Relaxed structures from a DFT study of these cases:
- tetrakis(tert-butoxo)hafnium adsorbed on a full inhibitor layer of butylphosphonic acid (bound by BuPO3H2 → PC4H10O3* + ½ H2; 5.4 per nm²) on bare W(110)
- the reaction [C4H10O3P]H* + Hf(OtBu)4 → [C4H10O3P]Hf(OtBu)3* + tBuOH (Hf(OtBu)4 = tetrakis(tert-butoxo)hafnium) at a full inhibitor layer of butylphosphonic acid (bound by BuPO3H2 → PC4H10O3* + ½ H2; 5.4 per nm²) on bare W(110)
- the reaction Hf(OtBu)4 → C16H35HfO4* + H* (by C-H scission; Hf(OtBu)4 = tetrakis(tert-butoxo)hafnium) at a full inhibitor layer of butylphosphonic acid (bound by BuPO3H2 → PC4H10O3* + ½ H2; 5.4 per nm²) on bare W(110)
- the reaction Hf(OtBu)4 → Hf(OtBu)3* + OtBu* (Hf(OtBu)4 = tetrakis(tert-butoxo)hafnium) at a full inhibitor layer of butylphosphonic acid (bound by BuPO3H2 → PC4H10O3* + ½ H2; 5.4 per nm²) on bare W(110)
- tetrakis(tert-butoxo)hafnium adsorbed on a full inhibitor layer of butylphosphonic acid (bound by BuPO3H2 → PC4H10O3* + ½ H2; 5.4 per nm²), less one molecule per cell, on bare W(110)
- the reaction [C4H10O3P]H* + Hf(OtBu)4 → [C4H10O3P]Hf(OtBu)3* + tBuOH (Hf(OtBu)4 = tetrakis(tert-butoxo)hafnium) at a full inhibitor layer of butylphosphonic acid (bound by BuPO3H2 → PC4H10O3* + ½ H2; 5.4 per nm²), less one molecule per cell, on bare W(110)
- the reaction Hf(OtBu)4 → C16H35HfO4* + H* (by C-H scission; Hf(OtBu)4 = tetrakis(tert-butoxo)hafnium) at a full inhibitor layer of butylphosphonic acid (bound by BuPO3H2 → PC4H10O3* + ½ H2; 5.4 per nm²), less one molecule per cell, on bare W(110)
- the reaction Hf(OtBu)4 → Hf(OtBu)3* + OtBu* (Hf(OtBu)4 = tetrakis(tert-butoxo)hafnium) at a full inhibitor layer of butylphosphonic acid (bound by BuPO3H2 → PC4H10O3* + ½ H2; 5.4 per nm²), less one molecule per cell, on bare W(110)

They can include metastable forms and reference structures, such as a clean host or a free molecule. Learned potentials proposed many of the starting structures, and made any amorphous part.

A slab (C48H116HfO28P8W84), relaxed in r2SCAN+rVV10 with the first 42 atoms held:
285
Lattice="12.9382 0 0 -5.9863 11.47 0 0 0 37.5" pbc="T T F"
W 3.862 0.273 6
W 11.586 0.819 6
W 6.373 1.365 6
W 1.159 1.912 6
W 8.883 2.458 6
W 3.669 3.004 6
W -1.545 3.55 6
W 6.179 4.096 6
W 0.965 4.643 6
W 8.69 5.189 6
W 3.476 5.735 6
W -1.738 6.281 6
W 5.986 6.827 6
W 0.772 7.374 6
W 8.497 7.92 6
W 3.283 8.466 6
W -1.931 9.012 6
W 5.793 9.558 6
W 0.579 10.104 6
W -4.635 10.651 6
W 3.09 11.197 6
W 0 0 8.235
W 7.724 0.546 8.235
W 2.51 1.092 8.235
W 10.235 1.639 8.235
W 5.021 2.185 8.235
W -0.193 2.731 8.235
W 7.531 3.277 8.235
W 2.317 3.823 8.235
W 10.042 4.37 8.235
W 4.828 4.916 8.235
W -0.386 5.462 8.235
W 7.338 6.008 8.235
W 2.124 6.554 8.235
W -3.09 7.101 8.235
W 4.635 7.647 8.235
W -0.579 8.193 8.235
W 7.145 8.739 8.235
W 1.931 9.285 8.235
W -3.283 9.832 8.235
W 4.441 10.378 8.235
W -0.772 10.924 8.235
W 8.486 7.907 10.446
W -1.928 9.016 10.441
W 3.859 0.28 10.466
W 11.592 0.832 10.478
W 6.379 1.369 10.48
W 1.152 1.906 10.475
W 8.903 2.47 10.473
W 3.668 3.009 10.475
W -1.551 3.525 10.462
W 6.185 4.105 10.471
W 0.967 4.641 10.472
W 8.691 5.18 10.478
W 3.478 5.742 10.472
W -1.726 6.273 10.453
W 5.977 6.822 10.473
W 0.787 7.396 10.465
W 3.278 8.46 10.469
W 5.779 9.556 10.48
W 0.574 10.101 10.461
W -4.648 10.654 10.456
W 3.09 11.201 10.485
W -0.394 5.448 12.548
W 7.696 0.552 12.615
W 2.338 3.828 12.63
W -3.053 7.131 12.61
W -3.309 9.816 12.57
W 4.441 10.359 12.619
W -0.8 10.924 12.647
W 0.008 0.004 12.675
W 2.527 1.058 12.676
W 10.242 1.645 12.722
W 5.016 2.197 12.665
W -0.184 2.716 12.705
W 7.553 3.282 12.674
W 10.058 4.374 12.705
W 4.852 4.926 12.7
W 7.386 5.995 12.697
W 2.078 6.575 12.665
W 4.607 7.624 12.691
W -0.574 8.19 12.668
W 7.119 8.713 12.654
W 1.942 9.329 12.696
O 10.048 1.396 14.826
O 7.484 3.203 14.775
O 9.955 4.727 14.842
O 5.023 5.005 14.79
O 7.696 5.991 14.78
O -3.046 7.252 14.768
O -0.443 8.141 14.782
O 7.096 8.756 14.765
O 1.872 9.271 14.822
O -3.317 9.774 14.82
O -1.043 10.905 14.837
O 2.702 0.805 14.861
O 5.043 2.295 14.856
O 0.033 2.7 14.86
O 2.422 3.631 14.928
O 1.664 6.74 14.9
O 4.548 7.478 14.894
O 6.934 11.316 14.851
H -3.086 8.801 15.023
H 3.165 3.007 15.102
H 6.284 0.16 15.238
O 7.037 0.815 15.345
P 9.15 5.994 15.255
P 0.998 8.118 15.293
H 4.563 9.014 15.28
O 4.894 9.964 15.34
P -2.491 11.059 15.301
P 6.458 2.304 15.422
P 6.488 9.975 15.424
H 0.909 5.615 15.502
P 1.028 3.425 15.707
P 4.718 6.18 15.695
H 12.282 0.922 15.909
H 10.07 3.751 15.9
H 2.644 6.18 15.931
O 0.561 4.849 16.093
P 10.292 1.619 16.283
O 3.407 5.893 16.519
O 11.74 1.178 16.712
O 10.104 3.1 16.711
H 6.689 5.589 16.776
H 6.428 7.292 16.882
H -1.689 8.961 16.936
H 1.285 1.516 17.014
C 9.163 6.012 17.05
C 5.933 6.329 17.015
H 8.235 0.745 17.085
H 5.977 3.795 17.144
C 0.91 8.147 17.089
C -2.477 10.954 17.091
C 1.411 2.577 17.234
C 6.445 2.809 17.153
H 7.627 9.013 17.229
C 6.989 9.899 17.167
H 3.577 11.101 17.234
H 0.171 8.912 17.328
H -5.294 10.759 17.324
H 4.371 0.072 17.401
C 9.273 0.671 17.398
H 2.475 2.745 17.439
H 7.499 2.961 17.416
H 8.598 5.133 17.377
H -1.816 5.169 17.423
H 8.582 6.886 17.357
H 0.472 7.188 17.388
H -1.862 6.916 17.484
H 3.036 7.899 17.458
H -3.359 11.453 17.494
H -3.29 9.021 17.623
C -2.321 9.53 17.622
H 2.415 9.512 17.745
C -2.421 6.016 17.752
C 2.19 8.452 17.867
H 4.682 1.89 17.959
H 6.127 0.892 18.085
H -0.475 3.166 18.126
H 5.213 9.074 18.109
C 5.755 1.921 18.174
C 5.947 9.869 18.28
H 5.399 10.81 18.276
C 0.561 3.002 18.435
C 5.417 6.153 18.44
H 4.757 5.28 18.497
H 4.789 7.006 18.718
H 0.937 3.955 18.815
C 9.446 1.084 18.861
H 9.067 2.103 19.001
H 1.275 6.113 18.954
C -1.731 9.51 19.03
H -0.814 10.113 19.036
H 0.195 1.014 19.111
H 10.509 1.125 19.126
H 7.067 5.056 19.286
C -2.642 5.941 19.26
H 7.284 6.782 19.316
C 2.027 8.116 19.35
H -1.424 8.492 19.278
C 0.591 1.945 19.531
H 9.678 5.059 19.467
C 6.537 5.998 19.463
H 2.937 6.154 19.509
H 1.712 11.452 19.464
C 5.948 2.394 19.611
C 1.959 6.62 19.635
H -3.24 6.806 19.581
C 6.627 9.683 19.634
H 5.491 3.382 19.727
H 1.124 8.612 19.725
H 7.11 8.702 19.665
H 7.436 10.415 19.719
H 3.217 10.604 19.693
C 8.735 0.115 19.797
H 1.633 1.741 19.814
H 7.018 2.528 19.804
H -0.782 4.984 19.801
H -3.113 10.991 19.827
H -0.73 6.734 19.907
H 2.86 8.546 19.918
C -1.365 5.863 20.076
C -2.692 10.019 20.094
H -3.524 9.323 20.222
H 5.777 0.429 20.512
H 4.27 1.345 20.497
H -1.252 2.542 20.499
C 5.351 1.43 20.625
H 1.612 6.42 20.652
C -0.212 2.337 20.765
H 4.838 9.168 20.758
C 5.694 9.844 20.823
C 6.006 6.045 20.888
H 5.307 10.863 20.869
H 5.281 5.246 21.06
H -1.574 5.798 21.147
H 5.493 6.99 21.08
H -2.197 10.129 21.059
H 0.187 3.235 21.241
H 2.663 4.286 21.15
C 8.76 0.545 21.255
H 8.185 1.46 21.411
H -0.209 1.539 21.512
H 9.695 3.545 21.51
H 9.781 0.748 21.588
H 6.803 5.94 21.626
H -0.371 8.316 21.623
H 5.538 1.753 21.652
H 9.074 5.183 21.752
H 6.209 9.639 21.764
H 2.359 11.243 21.908
H 2.46 2.727 21.969
H 4.038 3.528 21.975
C 2.961 3.695 22.019
H 8.057 3.788 22.15
H 0.114 9.962 22.069
C 9.081 4.171 22.159
H 1.218 8.603 22.349
C 0.17 8.91 22.361
H 3.042 6.387 22.55
H -2.45 8.47 23.028
C 2.584 4.414 23.309
O 1.184 4.641 23.294
H 4.38 5.635 23.433
C 3.296 5.761 23.408
H 10.326 2.135 23.537
O -1.961 4.669 23.505
H -2.051 10.119 23.548
C 9.65 4.181 23.573
C -0.426 8.69 23.747
C -1.906 9.059 23.77
H 8.846 6.126 24.06
O -0.312 7.316 24.06
H 8.694 2.331 24.198
C 9.692 2.772 24.155
Hf -0.333 5.409 24.226
H 2.988 6.281 24.319
H 2.376 2.598 24.455
C 2.921 3.541 24.514
H 7.796 4.78 24.54
C 8.834 5.112 24.466
H 3.991 3.323 24.553
H 0.299 10.553 24.59
H -2.326 8.851 24.756
H 1.395 9.175 24.8
C 0.347 9.482 24.797
H 10.108 2.798 25.166
H 2.635 4.046 25.439
H 9.261 5.136 25.472
H -0.072 9.3 25.789
O -0.211 4.983 26.091
H -1.614 6.795 27.41
H 0.102 7.229 27.439
C -0.273 5.105 27.499
H 10.632 4.383 27.586
H -1.079 3.114 27.715
H 1.853 5.437 27.674
H 1.372 3.735 27.777
C -0.644 6.543 27.844
C -1.332 4.133 28.01
C 1.099 4.751 28.065
H -0.7 6.687 28.925
H -1.408 4.174 29.098
H 1.101 4.818 29.155

A slab (C48H116HfO28P8W84), relaxed in r2SCAN+rVV10 with the first 42 atoms held:
285
Lattice="12.9382 0 0 -5.9863 11.47 0 0 0 37.5" pbc="T T F"
W 3.862 0.273 6
W 11.586 0.819 6
W 6.373 1.365 6
W 1.159 1.912 6
W 8.883 2.458 6
W 3.669 3.004 6
W -1.545 3.55 6
W 6.179 4.096 6
W 0.965 4.643 6
W 8.69 5.189 6
W 3.476 5.735 6
W -1.738 6.281 6
W 5.986 6.827 6
W 0.772 7.374 6
W 8.497 7.92 6
W 3.283 8.466 6
W -1.931 9.012 6
W 5.793 9.558 6
W 0.579 10.104 6
W -4.635 10.651 6
W 3.09 11.197 6
W 0 0 8.235
W 7.724 0.546 8.235
W 2.51 1.092 8.235
W 10.235 1.639 8.235
W 5.021 2.185 8.235
W -0.193 2.731 8.235
W 7.531 3.277 8.235
W 2.317 3.823 8.235
W 10.042 4.37 8.235
W 4.828 4.916 8.235
W -0.386 5.462 8.235
W 7.338 6.008 8.235
W 2.124 6.554 8.235
W -3.09 7.101 8.235
W 4.635 7.647 8.235
W -0.579 8.193 8.235
W 7.145 8.739 8.235
W 1.931 9.285 8.235
W -3.283 9.832 8.235
W 4.441 10.378 8.235
W -0.772 10.924 8.235
W -1.724 6.276 10.448
W 8.49 7.914 10.447
W -1.926 9.023 10.441
W 3.856 0.276 10.47
W 11.591 0.832 10.478
W 6.377 1.367 10.48
W 1.148 1.907 10.475
W 8.9 2.466 10.471
W 3.664 3.009 10.477
W -1.554 3.525 10.463
W 6.181 4.102 10.47
W 0.965 4.641 10.475
W 8.689 5.176 10.471
W 3.479 5.741 10.473
W 5.979 6.82 10.476
W 0.79 7.396 10.465
W 3.281 8.458 10.468
W 5.783 9.557 10.481
W 0.576 10.101 10.458
W -4.645 10.655 10.463
W 3.091 11.199 10.483
W -0.395 5.451 12.547
W 7.694 0.549 12.617
W 2.331 3.833 12.636
W -3.051 7.123 12.563
W -3.307 9.81 12.625
W 4.445 10.357 12.615
W 0.008 0.005 12.681
W 2.524 1.061 12.68
W 10.237 1.641 12.72
W 5.021 2.201 12.667
W -0.197 2.717 12.704
W 7.559 3.284 12.67
W 10.055 4.373 12.689
W 4.849 4.922 12.705
W 7.385 5.992 12.678
W 2.08 6.575 12.668
W 4.608 7.624 12.691
W -0.57 8.195 12.666
W 7.129 8.714 12.657
W 1.944 9.33 12.692
W -0.804 10.925 12.659
O 2.727 0.873 14.835
O 10.029 1.383 14.827
O 5.08 2.301 14.824
O 7.518 3.199 14.771
O 5.044 5.008 14.789
O 7.689 6.014 14.803
O -3.007 7.23 14.817
O -0.442 8.151 14.775
O 7.113 8.746 14.772
O 1.875 9.281 14.812
O -3.292 9.797 14.784
O -1.049 10.952 14.806
O -0.042 2.708 14.868
O 9.973 4.757 14.866
O 1.665 6.751 14.898
O 4.544 7.474 14.896
O 6.943 11.311 14.857
H 2.934 2.748 15.04
O 2.378 3.566 14.963
H -3.246 8.186 15.034
H 6.27 0.166 15.217
O 7.049 0.802 15.319
P 9.112 5.948 15.305
P 0.998 8.131 15.285
H 4.59 8.998 15.295
P -2.529 11.052 15.255
P 6.484 2.296 15.404
O 4.919 9.948 15.372
P 6.513 9.967 15.438
H 0.901 5.637 15.471
P 0.959 3.435 15.709
P 4.712 6.174 15.694
H 12.269 0.896 15.907
H 10.089 3.717 15.935
H 2.636 6.166 15.923
O 0.527 4.877 16.06
P 10.276 1.584 16.284
O 3.399 5.871 16.506
O 11.72 1.137 16.711
O 10.097 3.07 16.727
H 6.675 5.601 16.802
H 6.399 7.304 16.897
H -1.671 9.023 16.934
C 5.911 6.336 17.028
H 8.214 0.723 17.097
H 1.217 1.548 17.056
C 6.463 2.809 17.132
H 6.01 3.801 17.102
C 9.135 6.01 17.093
C 0.911 8.173 17.078
C -2.488 11.001 17.053
H 7.677 9.026 17.243
C 7.022 9.899 17.179
H 3.554 11.073 17.24
H 4.352 0.145 17.335
C 1.309 2.615 17.262
H 0.197 8.962 17.315
H -5.275 10.77 17.336
C 9.254 0.644 17.404
H 7.517 2.949 17.401
H 8.576 5.135 17.437
H 8.545 6.886 17.38
H 0.444 7.229 17.38
H 3.037 7.883 17.406
H 2.615 0.026 17.458
H 2.362 2.815 17.491
H -1.855 5.17 17.516
H -1.879 6.92 17.471
H -3.258 9.072 17.65
C -2.298 9.596 17.621
C -2.448 6.044 17.793
C 2.207 8.435 17.844
H 2.447 9.495 17.75
H 4.68 1.943 17.955
H 6.103 0.918 18.106
H -0.606 3.209 18.092
H 5.282 9.019 18.137
C 5.753 1.956 18.169
C 5.978 9.851 18.289
H 5.384 10.763 18.255
C 0.417 3.034 18.434
H 4.765 5.263 18.513
C 5.392 6.159 18.452
H 4.733 6.992 18.717
H 0.784 3.981 18.838
C 9.442 1.067 18.863
H 1.234 6.102 18.86
H 9.116 2.106 18.985
C -1.685 9.61 19.02
H -0.777 10.227 19.003
H -0.002 1.048 19.07
H 10.505 1.058 19.128
H 7.089 5.142 19.299
C -2.67 6.07 19.303
H 7.229 6.877 19.311
C 2.064 8.06 19.318
H -1.358 8.602 19.281
H 2.893 6.054 19.42
H 7.639 0.078 19.49
C 0.393 1.965 19.519
C 6.519 6.061 19.472
C 5.962 2.468 19.59
H 9.617 5.229 19.571
C 1.937 6.559 19.557
H -3.232 6.977 19.567
H 5.524 3.467 19.675
H 1.193 8.584 19.729
H 7.185 8.784 19.719
C 6.649 9.735 19.654
H 7.416 10.512 19.737
C 8.678 0.166 19.826
H 1.42 1.736 19.835
H 7.035 2.591 19.773
H 3.106 10.625 19.772
H -3.048 11.097 19.843
H -0.859 5.068 19.918
H -0.716 6.815 19.859
H 2.928 8.441 19.874
C -1.391 5.998 20.117
C -2.634 10.118 20.097
H -3.471 9.429 20.224
H 11.479 2.632 20.418
H 4.273 1.479 20.522
H 5.763 0.541 20.572
C 5.356 1.553 20.643
H 1.578 6.339 20.565
C -0.449 2.353 20.727
H 4.866 9.144 20.749
C 5.682 9.868 20.82
H 5.236 10.863 20.834
C 6.012 6.096 20.906
H 5.354 5.248 21.111
H 5.435 7.004 21.095
H -2.13 10.213 21.061
H 2.228 3.721 21.181
H -1.588 6.046 21.19
C 8.719 0.666 21.263
H 8.28 1.662 21.347
H -0.025 3.2 21.27
H -0.534 1.524 21.435
H 9.745 0.736 21.63
H 9.789 3.847 21.583
H 6.831 6.063 21.627
H 0.09 8.183 21.634
H 5.554 1.918 21.653
H 3.921 3.616 21.69
H 6.183 9.712 21.778
H 8.17 0.003 21.936
C 2.93 3.965 21.982
H 9.119 5.42 22.036
H 2.962 5.051 22.093
H 2.546 7.644 22.112
C 9.208 4.375 22.341
H 0.306 9.822 22.273
H 1.736 1.529 22.352
H 8.206 3.939 22.383
C 0.068 8.789 22.54
H 2.799 9.272 22.759
H -0.945 8.757 22.948
H 3.393 1.377 22.959
C 2.485 8.257 23.012
C 2.41 1.805 23.165
C 2.49 3.323 23.293
H 10.739 2.325 23.368
O 1.199 3.809 23.613
O -1.765 4.898 23.581
C 1.06 8.242 23.563
C 9.901 4.284 23.696
O 0.709 6.9 23.841
H 3.177 7.854 23.754
H 2.027 1.374 24.092
C 10.103 2.826 24.1
H 9.152 2.293 24.156
H 4.462 3.37 24.214
Hf 0.014 5.17 24.295
C 3.446 3.718 24.417
H 3.47 4.807 24.519
H 8.979 6.078 24.465
H 1.233 10.088 24.687
C 9.101 5.033 24.758
H 8.112 4.591 24.893
C 0.986 9.039 24.862
H 10.589 2.772 25.078
H -0.022 8.984 25.28
H 3.112 3.285 25.363
H 1.689 8.635 25.592
H 9.631 5.002 25.713
O -0.072 4.997 26.201
H 2.323 5.359 27.263
H 1.259 3.079 27.423
H 1.334 6.814 27.48
C 0.223 4.967 27.582
H -0.466 2.932 27.794
C 1.487 5.788 27.82
C 0.436 3.514 27.992
H -1.13 6.597 27.991
H -1.864 4.992 28.136
C -0.961 5.573 28.329
H 1.75 5.808 28.879
H 0.67 3.44 29.056
H -0.78 5.587 29.406

A slab (C44H106HfO25P7W84), relaxed in r2SCAN+rVV10 with the first 42 atoms held:
267
Lattice="12.9382 0 0 -5.9863 11.47 0 0 0 35" pbc="T T F"
W 3.862 0.273 6
W 11.586 0.819 6
W 6.373 1.365 6
W 1.159 1.912 6
W 8.883 2.458 6
W 3.669 3.004 6
W -1.545 3.55 6
W 6.179 4.096 6
W 0.965 4.643 6
W 8.69 5.189 6
W 3.476 5.735 6
W -1.738 6.281 6
W 5.986 6.827 6
W 0.772 7.374 6
W 8.497 7.92 6
W 3.283 8.466 6
W -1.931 9.012 6
W 5.793 9.558 6
W 0.579 10.104 6
W -4.635 10.651 6
W 3.09 11.197 6
W 0 0 8.235
W 7.724 0.546 8.235
W 2.51 1.092 8.235
W 10.235 1.639 8.235
W 5.021 2.185 8.235
W -0.193 2.731 8.235
W 7.531 3.277 8.235
W 2.317 3.823 8.235
W 10.042 4.37 8.235
W 4.828 4.916 8.235
W -0.386 5.462 8.235
W 7.338 6.008 8.235
W 2.124 6.554 8.235
W -3.09 7.101 8.235
W 4.635 7.647 8.235
W -0.579 8.193 8.235
W 7.145 8.739 8.235
W 1.931 9.285 8.235
W -3.283 9.832 8.235
W 4.441 10.378 8.235
W -0.772 10.924 8.235
W -1.544 3.549 10.44
W 3.864 0.283 10.468
W 11.586 0.825 10.472
W 6.374 1.367 10.479
W 1.151 1.909 10.471
W 8.893 2.458 10.463
W 3.665 3.014 10.48
W 6.185 4.099 10.479
W 0.97 4.641 10.477
W 8.693 5.189 10.476
W 3.482 5.737 10.478
W -1.725 6.285 10.451
W 5.981 6.819 10.486
W 0.786 7.395 10.464
W 8.488 7.908 10.456
W 3.286 8.459 10.478
W -1.936 9.018 10.455
W 5.787 9.552 10.487
W 0.573 10.105 10.467
W -4.647 10.652 10.465
W 3.08 11.183 10.458
W 7.727 0.554 12.643
W 10.237 1.639 12.575
W 2.327 3.83 12.648
W 10.065 4.37 12.643
W -0.399 5.454 12.551
W -3.052 7.118 12.634
W -3.311 9.817 12.593
W 0.003 0.026 12.686
W 2.534 1.066 12.654
W 5.048 2.194 12.676
W -0.22 2.729 12.699
W 7.574 3.281 12.658
W 4.844 4.909 12.73
W 7.377 5.999 12.694
W 2.068 6.566 12.671
W 4.609 7.611 12.694
W -0.583 8.19 12.675
W 7.126 8.724 12.677
W 1.937 9.327 12.681
W 4.442 10.373 12.656
W -0.793 10.924 12.65
O 2.742 0.876 14.84
O 5.217 2.196 14.811
O -0.201 2.689 14.842
O 4.979 5.004 14.827
O 7.619 6.027 14.843
O -3.003 7.142 14.776
O -0.463 8.149 14.817
O 7.027 8.827 14.823
O 1.847 9.283 14.796
O 6.887 11.397 14.822
O 7.601 3.187 14.889
O 1.653 6.753 14.885
O 4.54 7.492 14.913
O -3.259 9.851 14.949
O -0.982 10.957 14.902
H 2.694 2.582 15.043
O 2.261 3.481 15.04
O 4.747 10.083 14.986
O 7.343 0.729 15.106
H 9.046 3.924 15.141
O 9.752 4.632 15.083
H -2.858 8.958 15.098
H 4.392 9.158 15.11
H 0.694 11.468 15.162
P 0.987 8.127 15.291
P 6.342 10.083 15.322
P -2.416 11.171 15.343
P 6.616 2.149 15.385
H 0.869 5.634 15.413
P 9.041 6.063 15.354
P 0.791 3.422 15.682
P 4.683 6.193 15.719
H 2.609 6.206 15.946
O 0.419 4.895 15.976
O 3.365 5.953 16.554
H 6.6 7.081 16.725
H 1.076 1.546 17.033
H -1.689 6.712 17
H 11.733 0.687 17.14
H 6.419 5.382 17.084
C 5.882 6.333 17.059
C 9.11 6.345 17.127
C 1.038 8.182 17.097
H 2.28 9.942 17.135
C 6.379 10.093 17.115
C -2.548 11.308 17.133
C 6.378 2.279 17.162
H 8.66 7.337 17.242
C 0.968 2.612 17.26
H 5.606 3.052 17.262
H 3.155 8.439 17.295
H -3.625 11.268 17.33
H 3.752 0.858 17.381
H -1.836 4.28 17.396
H 0.104 8.63 17.439
H 7.436 10.152 17.401
H 5.916 1.339 17.486
H 1.044 7.153 17.466
H 6.012 9.128 17.477
H 3.071 2.958 17.583
C 2.249 8.961 17.618
H 4.509 11.024 17.63
H 8.081 3.501 17.672
H 8.461 5.649 17.66
C -2.417 6.329 17.725
H -2.044 9.276 17.661
C 5.578 11.244 17.721
H 0.012 2.729 17.779
H -0.736 10.426 17.875
H 8.301 1.803 18.045
C -1.817 10.295 17.998
C 7.565 2.615 18.058
C 2.125 3.134 18.108
H 2.056 4.22 18.216
C -1.978 4.964 18.24
H 0.14 5.358 18.45
C 5.315 6.675 18.435
H 4.686 7.569 18.372
H -2.408 7.024 18.573
H 4.648 5.873 18.769
H 10.159 4.54 18.854
C -0.709 5.073 19.072
H 7.071 7.706 19.146
C 2.265 9.137 19.137
C 11.925 0.02 19.18
H 0.049 0.287 19.244
H 11.136 2.04 19.225
H 2.161 1.385 19.353
H 6.279 3.63 19.434
H 3.231 9.572 19.426
H 1.512 9.882 19.417
C 2.162 2.473 19.478
C 7.071 2.872 19.481
C 6.393 6.914 19.488
C -2.184 10.442 19.473
H -0.465 4.133 19.574
H 7.01 6.014 19.598
H 2.702 7.059 19.598
H -3.271 10.339 19.583
H 4.295 2.65 19.747
H 5.828 10.557 19.749
H 10.022 0.814 19.817
C 11.074 1.113 19.804
H -0.825 5.835 19.848
H 1.005 7.488 19.786
H -1.943 11.462 19.799
H 6.588 1.96 19.853
C 2.025 7.853 19.923
H 1.24 2.715 20.021
H -1.732 8.412 20.097
H 8.546 4.297 20.162
C 3.378 2.891 20.288
H -0.393 9.537 20.29
C -1.477 9.438 20.371
H 8.964 2.628 20.53
C 8.135 3.332 20.461
H 3.378 3.97 20.471
H 5.187 8.203 20.747
H 11.375 1.332 20.831
C 5.796 7.298 20.836
H -2.813 5.793 21.016
H 2.178 8.007 20.994
H 7.979 0.32 21.06
H 5.146 6.505 21.217
H 3.418 2.386 21.255
H 0.943 0.899 21.429
H -1.746 9.581 21.42
H 7.728 3.449 21.468
H 6.569 7.488 21.584
H 4.178 10.737 21.755
H -3.032 7.289 21.942
H 1.061 10.521 21.877
C 7.533 0.02 22.01
H 8.703 5.989 22.05
C -3.169 6.206 21.961
H -0.542 5.302 22.087
C 0.979 0.316 22.349
H 6.776 0.759 22.283
H 7.204 10.974 22.27
H -4.009 11.352 22.446
H 3.307 9.419 22.56
H 1.547 2.99 22.738
C 3.713 10.425 22.691
H -0.672 6.873 22.899
C -0.908 5.809 22.981
O 10.279 4.189 23.128
C -2.411 5.584 23.129
C 2.619 11.413 23.091
O 9.18 1.228 23.231
O -0.653 1.724 23.362
C 0.65 1.202 23.547
H 4.487 10.386 23.463
C 1.617 2.378 23.638
H 2.648 2.034 23.748
H -0.378 5.402 23.847
Hf 10.564 2.421 23.86
H 1.52 10.036 24.363
C 2.002 11.015 24.429
H 1.366 3.001 24.5
C -2.912 6.161 24.451
H -2.731 7.237 24.503
H 8.954 5.983 24.556
H 7.242 0.282 24.731
C 0.668 0.389 24.838
H 6.904 11.036 24.774
H -4.327 11.441 25.025
H 2.775 10.969 25.199
H -2.398 5.681 25.287
H 0.392 1.023 25.683
O 10.529 2.516 25.769
H 8.288 2.742 27.135
H 9.132 4.299 27.119
C 10.44 2.582 27.177
H 9.589 0.605 27.335
H -1.291 4.37 27.273
H 11.359 0.642 27.416
H -0.368 2.864 27.396
C 9.139 3.292 27.54
C 10.447 1.157 27.723
C -1.293 3.363 27.692
H 9.023 3.366 28.623
H 10.396 1.156 28.813
H -1.313 3.439 28.781
